Relaxed surfaces of Hf3B4HgBi (P3m1)

Miller indices refer to the conventional cell with roughly a = 3.2 Å, c = 14.8 Å. A slab's termination, or an adsorbate's site, needn't be the most stable one. Unless it was free, the lattice is the bulk crystal's, which may come from another functional.

A (0001) slab (4 B, 1 Bi, 3 Hf and 1 Hg atoms), relaxed in r2SCAN with the first 5 atoms held:
9
Lattice="3.2026 0 0 -1.6013 2.7735 0 0 0 26.7003" pbc="T T F"
B 1.601 0.925 11.702
B 0 1.849 11.707
Hf 0 0 13.438
B 1.601 0.925 15.17
B 0 1.849 15.162
Bi 0 1.849 7.505
Hf 0 0 10.052
Hf 0 0 16.83
Hg 0 1.849 19.244

A (11-20) slab (28 B, 7 Bi, 21 Hf and 7 Hg atoms), relaxed in r2SCAN:
63
Lattice="5.5471 0 0 0 14.8338 0 0 0 24.6078" pbc="T T F"
Bi 1.766 9.21 6.754
Hg 1.679 5.805 7.278
Hf 0.073 11.713 7.398
Hf 0.062 3.137 7.487
B 1.9 1.714 7.628
B 3.709 1.732 7.63
B 3.708 13.129 7.6
B 1.908 13.159 7.607
Hf 0.028 14.825 7.56
Bi 4.585 8.933 8.362
Hg 4.548 5.74 8.878
Hf 2.794 11.423 8.995
Hf 2.766 3.37 9.091
B 4.643 13.091 9.144
Hf 2.8 14.819 9.124
B 0.941 1.686 9.172
B 4.641 1.696 9.165
B 0.95 13.077 9.157
Bi 1.812 8.863 10.479
B 1.859 1.732 10.733
B 3.716 1.735 10.733
Hf 0.016 3.39 10.701
Hg 1.749 5.795 10.719
Hf 0.009 11.378 10.68
B 1.861 13.037 10.722
B 3.715 13.021 10.719
Hf 0.015 14.799 10.746
B 0.944 1.728 12.304
B 4.626 1.735 12.304
Hf 2.784 3.413 12.304
Hg 4.494 5.809 12.304
Bi 4.63 8.863 12.304
Hf 2.786 11.34 12.304
B 0.942 13.014 12.304
B 4.632 13.023 12.304
Hf 2.786 14.796 12.304
B 1.859 1.732 13.875
B 3.716 1.735 13.875
Hf 0.016 3.39 13.906
Hg 1.749 5.795 13.889
Hf 0.009 11.378 13.928
B 1.861 13.037 13.886
B 3.715 13.021 13.889
Hf 0.015 14.799 13.862
Bi 1.812 8.863 14.129
B 0.941 1.686 15.435
B 4.641 1.696 15.443
Hf 2.766 3.37 15.517
B 0.95 13.077 15.451
B 4.643 13.091 15.463
Hf 2.8 14.819 15.484
Hf 2.794 11.423 15.613
Hg 4.548 5.74 15.73
Bi 4.585 8.933 16.246
B 1.9 1.714 16.98
B 3.709 1.732 16.977
B 3.708 13.129 17.008
B 1.908 13.159 17
Hf 0.028 14.825 17.048
Hf 0.062 3.137 17.121
Hf 0.073 11.713 17.209
Hg 1.679 5.805 17.33
Bi 1.766 9.21 17.854

A (11-21) slab (28 B, 7 Bi, 21 Hf and 7 Hg atoms), relaxed in r2SCAN with the first 25 atoms held:
63
Lattice="5.5471 0 0 2.7735 14.92 0 0 0 25.8081" pbc="T T F"
Hf 5.547 11.017 10.956
B 3.698 12.678 11.135
B 7.396 12.684 11.136
Hf 5.547 14.404 11.321
B 0.925 1.206 11.507
B 4.623 1.198 11.506
Hf 2.774 2.86 11.686
Hg 4.623 5.213 11.94
Bi 4.623 8.329 12.276
Hf 2.774 10.845 12.548
B 4.623 12.512 12.728
B 6.472 12.506 12.727
Hf 2.774 14.232 12.913
B 1.849 1.027 13.098
B 3.698 1.034 13.099
Hf 5.547 2.688 13.278
Hg 1.849 5.041 13.532
Bi 1.849 8.157 13.868
Hf 5.547 10.673 14.14
B 3.698 12.334 14.319
B 7.396 12.34 14.32
Hf 5.547 14.06 14.505
B 0.925 0.862 14.691
B 4.623 0.855 14.691
Hf 2.774 2.516 14.87
Bi 1.78 9.395 6.843
Hf 5.599 11.725 7.687
B 3.688 13.099 8.039
B 7.439 13.134 8.057
Hf 5.561 14.775 8.169
Bi 4.595 8.866 8.349
B 0.92 1.569 8.428
B 4.659 1.555 8.424
Hf 2.815 2.975 8.44
Hg 4.484 5.529 8.502
Hf 2.79 11.265 9.255
B 4.63 12.888 9.576
B 6.483 12.869 9.586
Hf 2.785 14.604 9.732
B 1.854 1.364 9.952
B 3.7 1.355 9.959
Hf 5.531 3.019 10.074
Hg 1.813 5.369 10.124
Bi 1.779 8.521 10.335
Hg 4.548 4.928 15.15
Hf 2.772 10.495 15.816
B 4.627 12.182 15.88
B 6.479 12.171 15.87
Bi 4.57 7.955 16.137
Hf 2.782 13.886 16.11
B 1.854 0.668 16.239
B 3.701 0.664 16.236
Hf 5.549 2.325 16.462
Hg 1.73 4.786 17.03
Hf 5.601 10.585 17.431
B 3.698 12.017 17.415
B 7.438 12.046 17.417
Hf 5.559 13.713 17.653
B 0.913 0.539 17.771
B 4.651 0.538 17.772
Bi 1.759 7.976 17.803
Hf 2.783 1.921 18.053
Hg 4.483 4.32 18.539

A (11-21) slab (28 B, 7 Bi, 21 Hf and 7 Hg atoms), relaxed in r2SCAN with the first 25 atoms held:
63
Lattice="5.5471 0 0 2.7735 14.92 0 0 0 25.8727" pbc="T T F"
B 3.698 12.678 10.863
B 7.396 12.684 10.864
Hf 5.547 14.404 11.05
B 0.925 1.206 11.236
B 4.623 1.198 11.235
Hf 2.774 2.86 11.414
Hg 4.623 5.213 11.668
Bi 4.623 8.329 12.004
Hf 2.774 10.845 12.276
B 4.623 12.512 12.456
B 6.472 12.506 12.455
Hf 2.774 14.232 12.642
B 1.849 1.027 12.827
B 3.698 1.034 12.828
Hf 5.547 2.688 13.006
Hg 1.849 5.041 13.26
Bi 1.849 8.157 13.597
Hf 5.547 10.673 13.868
B 3.698 12.334 14.048
B 7.396 12.34 14.048
Hf 5.547 14.06 14.234
B 0.925 0.862 14.42
B 4.623 0.855 14.419
Hf 2.774 2.516 14.598
Hg 4.623 4.87 14.852
Hf 5.535 11.729 7.45
B 3.685 13.069 7.773
B 7.445 13.05 7.771
Hf 5.557 14.776 7.904
Bi 4.646 8.964 8.004
B 4.65 1.54 8.148
B 0.918 1.564 8.153
Hf 2.808 2.973 8.17
Hg 4.483 5.561 8.25
Hf 2.815 11.261 9.08
B 4.632 12.895 9.316
B 6.48 12.872 9.312
Hf 2.781 14.597 9.444
B 1.854 1.362 9.682
B 3.7 1.358 9.687
Hf 5.536 3.02 9.789
Bi 1.776 8.531 9.848
Hg 1.821 5.369 9.881
Hf 5.53 11.014 10.652
Hf 2.752 10.507 15.532
Bi 4.667 7.983 15.595
B 4.621 12.175 15.612
B 6.47 12.161 15.61
Hf 2.78 13.885 15.849
B 1.857 0.671 15.973
B 3.701 0.671 15.965
Hf 5.546 2.334 16.217
Hg 1.834 4.742 16.63
B 3.684 12.021 17.142
B 7.422 12.034 17.149
Hf 5.553 10.567 17.231
Bi 1.985 7.833 17.404
Hf 5.559 13.726 17.386
B 4.655 0.538 17.503
B 0.926 0.554 17.506
Hf 2.817 1.954 17.775
Hg 4.524 4.571 18.241
Bi 4.764 7.945 18.84

A (11-22) slab (28 B, 7 Bi, 21 Hf and 7 Hg atoms), relaxed in r2SCAN with the first 25 atoms held:
63
Lattice="5.5471 0 0 0 15.1756 0 0 0 26.8606" pbc="T T F"
Hg 4.623 4.619 11.534
B 1.849 12.132 11.518
B 3.698 12.127 11.517
Hf 0 13.823 11.884
B 1.849 0.333 12.247
B 3.698 0.341 12.249
Bi 4.623 7.681 12.196
Hf 0 1.967 12.6
Hf 2.774 10.156 12.73
Hg 1.849 4.281 13.1
B 0.925 11.789 13.082
B 4.623 11.794 13.084
Hf 2.774 13.486 13.449
B 0.925 0.003 13.814
Bi 1.849 7.344 13.761
B 4.623 15.171 13.813
Hf 2.774 1.629 14.165
Hf 0 9.818 14.295
B 1.849 11.456 14.649
B 3.698 11.451 14.648
Hg 4.623 3.943 14.665
Hf 0 13.148 15.014
Bi 4.623 7.006 15.326
B 1.849 14.833 15.378
B 3.698 14.841 15.38
Bi 1.802 9.266 7.013
Hf 0.038 11.571 7.987
Bi 4.626 8.655 8.447
B 1.885 12.929 8.499
B 3.688 12.902 8.473
Hf 0.011 14.552 8.79
B 1.884 1.028 9.226
B 3.693 1.041 9.228
Hf 0.04 2.44 9.398
Hf 2.794 10.968 9.492
Hg 1.74 4.901 9.749
B 0.933 12.503 9.991
B 4.63 12.528 9.986
Bi 1.803 8.104 10.204
Hf 2.783 14.204 10.323
B 0.928 0.663 10.729
B 4.628 0.67 10.723
Hf 2.767 2.301 11.022
Hf 5.54 10.525 11.135
Hf 0.024 1.268 15.736
Hf 2.764 9.457 15.908
B 0.925 11.114 16.166
B 4.621 11.122 16.175
Hg 1.808 3.758 16.295
Hf 2.78 12.786 16.59
B 0.925 14.458 16.899
B 4.627 14.461 16.901
Hf 2.757 0.903 17.303
Bi 1.536 6.667 17.461
Hf 0.039 9.332 17.513
B 1.877 10.793 17.679
B 3.683 10.768 17.679
Hg 4.631 3.087 18.002
Hf 0.007 12.432 18.098
B 1.881 14.16 18.407
B 3.687 14.164 18.408
Hf 0.019 0.315 18.855
Hg 1.756 2.664 19.553

A (11-22) slab (28 B, 7 Bi, 21 Hf and 7 Hg atoms), relaxed in r2SCAN with the first 25 atoms held:
63
Lattice="5.5471 0 0 0 15.1756 0 0 0 25.8268" pbc="T T F"
Hg 4.623 4.619 11
B 1.849 12.132 10.984
B 3.698 12.127 10.983
Hf 0 13.823 11.349
B 1.849 0.333 11.713
B 3.698 0.341 11.715
Bi 4.623 7.681 11.662
Hf 0 1.967 12.066
Hf 2.774 10.156 12.196
B 0.925 11.789 12.548
B 4.623 11.794 12.549
Hg 1.849 4.281 12.566
Hf 2.774 13.486 12.915
Bi 1.849 7.344 13.227
B 0.925 0.003 13.28
B 4.623 15.171 13.279
Hf 2.774 1.629 13.631
Hf 0 9.818 13.761
Hg 4.623 3.943 14.131
B 1.849 11.456 14.115
B 3.698 11.451 14.114
Hf 0 13.148 14.48
Bi 4.623 7.006 14.792
B 1.849 14.833 14.844
B 3.698 14.841 14.845
Hf 5.532 11.545 7.492
Hg 4.688 5.241 7.741
Bi 4.58 8.737 7.753
B 1.897 12.834 7.946
B 3.689 12.849 7.946
Hf 0.007 14.532 8.256
B 1.869 1.007 8.679
B 3.687 1.021 8.683
Hf 0.014 2.448 8.803
Hf 2.817 10.932 9.061
Hg 1.918 4.885 9.22
Bi 1.728 8.161 9.377
B 0.932 12.491 9.46
B 4.634 12.515 9.467
Hf 2.778 14.194 9.772
B 0.922 0.672 10.185
B 4.628 0.671 10.183
Hf 2.767 2.297 10.463
Hf 5.532 10.497 10.601
Hf 0.027 1.288 15.219
Hf 2.746 9.468 15.382
B 0.915 11.104 15.645
B 4.617 11.119 15.646
Hg 1.828 3.724 15.823
Hf 2.773 12.791 16.072
B 0.925 14.47 16.364
B 4.625 14.475 16.358
Hf 2.778 0.929 16.747
Bi 2.024 6.645 16.915
Hf 0 9.308 17.034
B 1.86 10.794 17.158
B 3.678 10.777 17.152
Hg 4.672 3.259 17.524
Hf 5.546 12.461 17.569
B 1.878 14.21 17.886
B 3.686 14.19 17.87
Hf 5.532 0.365 18.273
Bi 4.8 6.345 18.328

A (10-13) slab (20 B, 5 Bi, 15 Hf and 5 Hg atoms), relaxed in r2SCAN with the first 16 atoms held:
45
Lattice="3.2026 0 0 1.6013 17.0081 0 0 0 26.6515" pbc="T T F"
Hf 3.203 9.966 11.44
B 1.601 11.876 11.452
Hg 3.203 3.216 11.895
Hf 3.203 0.247 12.349
B 3.203 15.346 12.338
B 1.601 10.976 13.067
Hf 3.203 12.937 13.107
B 1.601 14.9 13.148
Bi 3.203 5.949 13.427
Hf 1.601 8.609 13.859
B 3.203 10.519 13.87
Hg 1.601 1.86 14.314
B 1.601 13.989 14.757
Hf 3.203 15.898 14.768
B 3.203 9.619 15.486
Hf 1.601 11.58 15.526
Hf 3.203 2.669 7.507
B 1.601 0.997 7.658
Bi 3.203 9.062 8.039
B 3.203 0.481 8.294
B 1.601 13.757 8.407
Hf 3.203 15.571 8.354
Hg 1.601 4.682 9.015
B 3.203 13.248 9.018
Hf 1.601 11.41 9.078
B 1.601 16.673 9.939
Hf 1.601 1.604 9.962
Bi 1.601 7.409 10.744
B 3.203 12.338 10.679
B 3.203 16.224 10.734
Hf 1.601 14.285 10.767
B 3.203 13.534 15.548
Bi 1.601 4.462 16.314
Hf 3.203 7.24 16.254
B 1.601 9.165 16.28
Hg 3.203 0.628 16.749
B 3.203 12.629 17.213
Hf 1.601 14.493 17.177
B 1.601 12.124 17.85
B 1.601 8.342 17.904
Hf 3.203 10.281 17.891
B 3.203 7.815 18.544
Hf 1.601 6.171 18.9
Hg 3.203 16.084 19.12
Bi 3.203 3.573 19.45

A (21-30) slab (40 B, 10 Bi, 30 Hf and 10 Hg atoms), relaxed in r2SCAN with the first 36 atoms held:
90
Lattice="8.4733 0 0 0 14.8338 0 0 0 25.1335" pbc="T T F"
B 0 1.732 10.645
B 0 13.098 10.645
Hf 1.816 0 10.994
Hf 1.816 3.395 10.994
Hf 1.816 11.427 10.994
B 3.631 1.724 11.344
Hg 3.631 5.762 11.344
Bi 3.631 8.896 11.344
B 3.631 13.103 11.344
B 5.447 1.732 11.693
B 5.447 13.098 11.693
Hf 7.263 0 12.043
Hf 7.263 3.395 12.043
Hf 7.263 11.427 12.043
B 0.605 1.724 12.392
Hg 0.605 5.762 12.392
Bi 0.605 8.896 12.392
B 0.605 13.103 12.392
B 2.421 1.732 12.741
B 2.421 13.098 12.741
Hf 4.237 0 13.091
Hf 4.237 3.395 13.091
Hf 4.237 11.427 13.091
B 6.052 1.724 13.44
Hg 6.052 5.762 13.44
Bi 6.052 8.896 13.44
B 6.052 13.103 13.44
B 7.868 1.732 13.79
B 7.868 13.098 13.79
Hf 1.21 0 14.139
Hf 1.21 3.395 14.139
Hf 1.21 11.427 14.139
B 3.026 1.724 14.489
Hg 3.026 5.762 14.489
Bi 3.026 8.896 14.489
B 3.026 13.103 14.489
Bi 4.271 9.203 7.307
B 0.796 1.728 7.646
B 0.797 13.16 7.629
Hf 2.52 11.705 7.779
Hf 2.474 0.021 7.892
Hf 2.497 3.198 7.857
Hg 4.036 5.884 7.907
B 4.259 1.754 8.343
B 4.278 13.141 8.332
B 5.98 1.775 8.668
Bi 1.429 9.011 8.707
B 5.993 13.105 8.667
Hf 7.883 3.191 8.798
Hf 7.905 11.643 8.779
Hf 7.869 0.01 8.862
Hg 1.088 5.718 8.975
B 1.258 1.678 9.314
B 1.259 13.165 9.304
Bi 6.547 8.929 9.454
B 3.044 1.712 9.673
B 3.046 13.125 9.664
Hf 4.867 0.01 9.95
Hg 6.649 5.787 9.938
Hf 4.841 11.436 9.882
Hf 4.829 3.408 9.951
B 6.662 1.714 10.324
B 6.663 13.12 10.321
B 4.84 1.717 14.813
B 4.836 13.091 14.821
Hf 6.643 0 15.195
Hf 6.667 3.398 15.202
Hf 6.663 11.404 15.242
B 8.465 1.712 15.468
B 8.46 13.116 15.48
Hg 8.453 5.778 15.627
B 1.791 1.688 15.814
B 1.79 13.146 15.817
Bi 8.437 8.956 16.171
Hf 3.645 0.003 16.264
Hf 3.643 3.221 16.379
Hf 3.612 11.6 16.408
B 5.532 1.754 16.469
B 5.536 13.093 16.472
Hg 5.342 5.767 16.686
B 7.261 1.769 16.804
B 7.247 13.085 16.81
Bi 4.937 8.939 17.083
Hf 0.571 0.017 17.24
Hf 0.608 3.184 17.295
Hf 0.632 11.706 17.375
B 2.265 1.694 17.484
B 2.28 13.217 17.489
Hg 2.268 5.757 17.839
Bi 2.133 9.263 18.475

A (21-32) slab (40 B, 10 Bi, 30 Hf and 10 Hg atoms), relaxed in r2SCAN with the first 31 atoms held:
90
Lattice="8.4733 0 0 -2.4209 14.9812 0 0 0 25.4659" pbc="T T F"
B 3.026 1.177 11.073
Hf 2.421 14.394 11.177
Hg 1.21 5.216 11.291
B 4.237 12.632 11.281
B 6.052 12.577 11.626
Hf 4.842 2.775 11.652
Bi 1.21 8.319 11.73
Hf -0.605 10.874 11.738
B 6.658 1.071 11.764
B 0 1.03 12.111
Hf -0.605 14.247 12.215
Hg 6.658 5.07 12.329
B 1.21 12.485 12.319
Hf 1.816 2.628 12.69
B 3.026 12.431 12.664
B 3.631 0.925 12.802
Bi 6.658 8.172 12.768
Hf 4.842 10.727 12.776
B 5.447 0.883 13.149
Hf 4.842 14.101 13.253
Hg 3.631 4.923 13.367
B -1.816 12.338 13.357
Hf 7.263 2.481 13.728
B 0 12.284 13.702
B 0.605 0.778 13.84
Bi 3.631 8.026 13.806
Hf 1.816 10.581 13.814
B 2.421 0.737 14.187
Hf 1.816 13.954 14.291
Hg 0.605 4.776 14.405
B 3.631 12.192 14.395
Hf 0.092 3.063 7.551
B 1.919 1.728 7.82
Bi 1.796 9.234 7.755
Hg 1.58 5.714 7.919
B 3.627 1.595 8.074
Hf 3.037 14.858 8.195
B 4.935 13.119 8.443
Hf 5.49 3.058 8.533
Hg 7.051 5.561 8.644
Hf 0.035 11.579 8.603
B -1.858 13.022 8.608
B 7.278 1.524 8.752
B 0.625 1.433 9.066
Bi -1.014 8.781 9.138
Hf 0.006 14.688 9.126
B 1.831 12.998 9.268
B 3.636 12.855 9.523
Hf 2.416 3.08 9.612
B 4.239 1.351 9.738
Hf 5.497 11.214 9.687
Hg 4.254 5.422 9.923
Bi 4.006 8.544 9.894
B 6.059 1.298 10.063
Hf 5.461 14.564 10.188
B -1.202 12.785 10.289
Hf 7.865 2.941 10.62
Hf 2.388 11.034 10.626
B 0.612 12.75 10.616
B 1.212 1.226 10.751
B 5.438 12.117 14.722
Hf 4.256 2.318 14.807
B 6.056 0.602 14.851
Hf -1.209 10.412 14.881
B 7.872 0.578 15.169
Bi 0.527 7.82 15.18
Hf -1.222 13.784 15.275
B 0.602 12.071 15.406
Hg 5.984 4.57 15.676
B 2.415 12.001 15.735
Hf 1.201 2.135 15.8
B 3.033 0.509 15.943
Hf 4.226 10.271 15.971
B 4.856 0.409 16.21
Hf 4.242 13.675 16.339
B 6.023 11.943 16.392
Hg 2.95 4.499 16.629
B -0.601 11.883 16.688
Hf 6.715 1.814 16.828
B 0.061 0.337 16.85
Bi 6.204 7.943 16.883
B 1.754 0.222 17.053
Hf 1.168 10.322 17.067
Hf 1.205 13.513 17.29
B 3.03 11.829 17.41
Bi 2.569 7.705 17.565
Hg -0.084 4.161 17.728
B 4.72 11.704 17.698
Hf 6.696 10.663 18.177
Bi -0.144 8.349 19.248

A (10-10) slab (32 B, 8 Bi, 24 Hf and 8 Hg atoms), relaxed in r2SCAN with the first 32 atoms held:
72
Lattice="6.4052 0 0 0 14.8338 0 0 0 26.0941" pbc="T T F"
Hf 0 0 11.198
Hf 3.203 0 11.198
Hf 0 3.395 11.198
Hf 3.203 3.395 11.198
Hf 0 11.427 11.198
Hf 3.203 11.427 11.198
B 1.601 1.724 12.123
B 4.804 1.724 12.123
Hg 1.601 5.762 12.123
Hg 4.804 5.762 12.123
Bi 1.601 8.896 12.123
Bi 4.804 8.896 12.123
B 1.601 13.103 12.123
B 4.804 13.103 12.123
B 0 1.732 13.047
B 3.203 1.732 13.047
B 0 13.098 13.047
B 3.203 13.098 13.047
Hf 1.601 0 13.972
Hf 4.804 0 13.972
Hf 1.601 3.395 13.972
Hf 4.804 3.395 13.972
Hf 1.601 11.427 13.972
Hf 4.804 11.427 13.972
B 0 1.724 14.896
B 3.203 1.724 14.896
Hg 0 5.762 14.896
Hg 3.203 5.762 14.896
Bi 0 8.896 14.896
Bi 3.203 8.896 14.896
B 0 13.103 14.896
B 3.203 13.103 14.896
B 3.203 1.718 7.69
B 0 13.175 7.68
Hf 1.563 11.637 8.416
Hf 4.842 11.637 8.416
Hf 1.605 0.011 8.458
Hf 4.8 0.011 8.458
Hf 1.677 3.259 8.479
Hf 4.729 3.259 8.479
Bi 3.203 9.063 8.669
Hg 3.203 5.858 8.838
Bi 0 9.051 8.77
Hg 0 5.763 9.033
B 0 1.714 9.396
B 3.203 13.146 9.411
B 0 13.16 9.442
B 3.203 1.686 9.453
B 1.593 1.704 10.319
B 4.813 1.704 10.319
B 1.607 13.115 10.315
B 4.798 13.115 10.315
B 1.593 1.735 15.789
B 4.812 1.735 15.789
B 1.61 13.081 15.793
B 4.795 13.081 15.793
Hf 0 3.452 16.706
Hf 3.203 11.347 16.706
Hf 3.203 0.06 16.752
Hf 0 14.76 16.762
Hf 3.203 3.298 16.855
Hf 0 11.521 16.872
B 1.494 1.759 17.571
B 4.911 1.759 17.571
B 1.711 13.076 17.568
B 4.695 13.076 17.568
Hg 1.622 5.837 17.709
Hg 4.784 5.837 17.709
Bi 1.586 9.003 18.064
Bi 4.819 9.003 18.064
B 0 1.716 18.169
B 3.203 13.103 18.16
